Relaxed structures: F-43m ZnSe(110) on P42/mnm CoF2(100)

2 cells of ZnSe(110) on 3 of CoF2(100), with [001] along [01-1]; the film is strained by +0.5% and −2.5% in the plane and +0.8% along its normal. The learned potential PET-MAD placed the film on the substrate, for up to three pairs of terminations. DFT then relaxed up to 6 Å on each side of the interface, with the rest of the substrate held and the rest of the film rigid, and the same atoms of each slab alone.

The interface (24 Co, 48 F, 20 Se and 20 Zn atoms), relaxed in r2SCAN+rVV10:
112
Lattice="3.1789 4.6316 0 -6.3578 4.6316 0 0 0 51.2" pbc="T T F"
F -0.003 1.695 6.589
F -3.181 6.327 6.589
F -0.003 6.327 6.589
Co -1.591 2.273 7.545
Co -4.77 6.904 7.545
Co -1.591 6.904 7.545
F -3.179 3.332 8.421
F 0 3.332 8.421
F -3.179 7.963 8.421
F -4.769 5.594 9.041
F -1.59 5.594 9.041
F 1.589 5.594 9.041
Co -0.001 0.003 9.922
Co -3.179 4.634 9.922
Co -0.001 4.634 9.922
F -4.77 3.704 10.82
F -1.591 3.704 10.82
F 1.588 3.704 10.82
F 0 1.393 11.357
F -3.179 6.025 11.357
F 0 6.025 11.357
Co -1.589 2.316 12.262
Co 1.589 2.316 12.262
Co -1.589 6.947 12.262
F -3.179 3.226 13.173
F 0 3.226 13.173
F -3.179 7.858 13.173
F -4.768 5.542 13.668
F -1.589 5.542 13.668
F 1.589 5.542 13.668
Co 0 0 14.578
Co -3.179 4.632 14.578
Co 0 4.632 14.578
F -4.768 3.721 15.489
F -1.589 3.721 15.489
F 1.589 3.721 15.489
F 0 1.405 15.984
F -3.179 6.037 15.984
F 0 6.037 15.984
Co -1.589 2.316 16.894
Co 1.589 2.316 16.894
Co -1.589 6.947 16.894
F -3.179 3.226 17.804
F 0 3.226 17.804
F -3.179 7.858 17.804
F -4.768 5.542 18.3
F -1.589 5.542 18.3
F 1.589 5.542 18.3
Co 0 0 19.21
Co -3.179 4.632 19.21
Co 0 4.632 19.21
F -4.753 3.69 20.132
F -1.591 3.718 20.112
F 1.587 3.719 20.083
F 0.007 1.425 20.614
F -3.155 5.998 20.645
F -0.006 5.997 20.674
Co -1.581 2.357 21.533
Co -4.754 6.963 21.487
Co -1.583 6.877 21.604
F -3.165 7.915 22.275
F -3.186 3.18 22.5
F 0.037 3.25 22.472
F 1.663 5.561 22.87
F -4.692 5.654 22.976
F -1.672 5.348 23.08
Co -6.264 4.681 23.703
Co 0.097 4.645 23.887
Co -3.291 4.525 24.009
F -1.753 8.214 24.556
F 1.826 3.938 24.736
F -0.01 6.086 25.123
Se -0.603 2.988 26.153
Se -3.399 5.541 26.257
Zn 1.765 2.997 26.535
Zn -1.024 5.352 26.635
Zn -4.282 4.308 28.177
Zn -1.125 1.996 28.319
Se 2.82 4.308 28.276
Se -0.34 6.656 28.484
Se -0.31 3.133 30.327
Zn 2.121 3.147 30.324
Se -3.563 5.435 30.288
Zn -1.152 5.415 30.402
Zn -1.079 1.974 32.345
Zn -4.258 4.29 32.345
Se 2.859 4.287 32.346
Se -0.32 6.603 32.346
Se -0.32 3.129 34.356
Zn 2.1 3.132 34.356
Se -3.499 5.445 34.356
Zn -1.079 5.448 34.356
Zn -1.079 1.974 36.367
Zn -4.258 4.29 36.367
Se 2.859 4.287 36.367
Se -0.32 6.603 36.367
Se -0.32 3.129 38.378
Zn 2.1 3.132 38.378
Se -3.499 5.445 38.378
Zn -1.079 5.448 38.378
Zn -1.086 1.963 40.358
Zn -4.265 4.279 40.358
Se 2.848 4.271 40.407
Se -0.331 6.587 40.407
Se -0.319 3.133 42.366
Se -3.498 5.449 42.366
Zn 2.104 3.147 42.48
Zn -1.074 5.463 42.48
Zn -1.304 1.625 43.923
Zn -4.482 3.94 43.923
Se 2.793 4.175 44.569
Se -0.386 6.491 44.569

The strained slab of F-43m ZnSe(110) alone (20 Se and 20 Zn atoms), relaxed in r2SCAN+rVV10:
40
Lattice="3.1789 4.6316 0 -6.3578 4.6316 0 0 0 32" pbc="T T F"
Se -0.357 2.966 6.792
Se -3.535 5.282 6.793
Zn -1.275 5.047 7.438
Zn -4.453 7.364 7.438
Zn -1.04 1.938 8.884
Zn -4.219 4.254 8.884
Se 2.894 4.24 8.995
Se -0.286 6.556 8.995
Se -0.292 3.062 10.955
Se -3.471 5.378 10.956
Zn -1.047 5.385 11.004
Zn -4.226 7.701 11.003
Zn -1.039 1.925 12.984
Zn -4.218 4.241 12.984
Se 2.899 4.238 12.984
Se -0.28 6.554 12.984
Se -0.28 3.08 14.995
Se -3.459 5.396 14.995
Zn -1.039 5.399 14.995
Zn -4.218 7.714 14.995
Zn -1.039 1.925 17.006
Zn -4.218 4.241 17.006
Se 2.899 4.238 17.006
Se -0.28 6.554 17.006
Se -0.28 3.08 19.017
Se -3.459 5.396 19.017
Zn -1.039 5.399 19.016
Zn -4.218 7.714 19.016
Zn -1.046 1.913 20.997
Zn -4.225 4.229 20.997
Se 2.888 4.222 21.045
Se -0.291 6.538 21.045
Se -0.279 3.084 23.005
Se -3.458 5.4 23.005
Zn -1.034 5.413 23.119
Zn -4.213 7.729 23.119
Zn -1.264 1.575 24.561
Zn -4.442 3.891 24.561
Se -0.346 6.441 25.208
Se -3.525 8.757 25.208
